Relaxed structures: Cu11Sb3 with Bi on 1 of 6 Sb sites

The cell and atoms relaxed within their starting symmetry. The learned potential PET-MAD chose the sites of any additives.

The crystal (BiCu22Sb5), relaxed in r2SCAN:
{"group": "Cm", "cell": {"a": 9.743, "b": 8.453, "c": 9.959, "beta": 104.13}, "sites": [["Bi", "2a", 0.3323, 0.5, 0], ["Cu", "2a", 0.0316, 0.5, 0.8536], ["Cu", "2a", 0.0377, 0, 0.8447], ["Cu", "2a", 0.1048, 0.5, 0.147], ["Cu", "2a", 0.1153, 0, 0.155], ["Cu", "2a", 0.1871, 0.5, 0.4386], ["Cu", "2a", 0.191, 0, 0.4387], ["Cu", "2a", 0.2737, 0, 0.699], ["Cu", "2a", 0.2798, 0.5, 0.6965], ["Cu", "2a", 0.4239, 0, 0.3008], ["Cu", "2a", 0.4315, 0.5, 0.3037], ["Cu", "2a", 0.4672, 0, 0.5611], ["Cu", "2a", 0.4727, 0.5, 0.5617], ["Cu", "4b", 0.0334, 0.2508, 0.4327], ["Cu", "4b", 0.1302, 0.2429, 0.9999], ["Cu", "4b", 0.3172, 0.25, 0.5673], ["Cu", "4b", 0.3851, 0.2475, 0.8392], ["Cu", "4b", 0.4654, 0.2475, 0.1608], ["Sb", "2a", 0.3315, 0, 0], ["Sb", "4b", 0.1018, 0.2533, 0.7092], ["Sb", "4b", 0.247, 0.253, 0.2907]]}
